Relaxed crystal structures

Y4Te3Se4 (C2/m), relaxed in r2SCAN+rVV10:
{"group": "C2/m", "cell": {"a": 6.974, "b": 13.938, "c": 6.957, "beta": 105.62}, "sites": [["Y", "8j", 0.2404, 0.3425, 0.744], ["Te", "2a", 0, 0, 0], ["Te", "4i", 0.376, 0, 0.6265], ["Se", "4g", 0, 0.2899, 0], ["Se", "4h", 0, 0.2047, 0.5]]}

TlYSe2 (R-3m), relaxed in r2SCAN+rVV10:
{"group": "R-3m", "cell": {"a": 4.141, "c": 23.077}, "sites": [["Tl", "3a", 0, 0, 0], ["Y", "3b", 0, 0, 0.5], ["Se", "6c", 0, 0, 0.2354]]}

YSeF (P21/m), relaxed in r2SCAN+rVV10:
{"group": "P2_1/m", "cell": {"a": 9.945, "b": 4.067, "c": 12.98, "beta": 104.67}, "sites": [["Y", "2e", 0.039, 0.25, 0.38], ["Y", "2e", 0.3772, 0.25, 0.8862], ["Y", "2e", 0.544, 0.25, 0.3726], ["Y", "2e", 0.8839, 0.25, 0.8609], ["Se", "2e", 0.161, 0.25, 0.9889], ["Se", "2e", 0.3286, 0.25, 0.4819], ["Se", "2e", 0.588, 0.25, 0.7711], ["Se", "2e", 0.7582, 0.25, 0.2643], ["F", "2e", 0.0826, 0.25, 0.2057], ["F", "2e", 0.5502, 0.25, 0.0444], ["F", "2e", 0.9097, 0.25, 0.692], ["F", "2e", 1.0216, 0.25, 0.551]]}

YAgSe2 (P212121), relaxed in r2SCAN+rVV10:
{"group": "P2_12_12_1", "cell": {"a": 4.21, "b": 6.771, "c": 13.739}, "sites": [["Ag", "4a", 0.0043, 0.2063, 0.3728], ["Y", "4a", 0.2243, 0.7056, 0.373], ["Se", "4a", 0.2238, 0.5893, 0.7262], ["Se", "4a", 0.2298, 0.994, 0.5255]]}
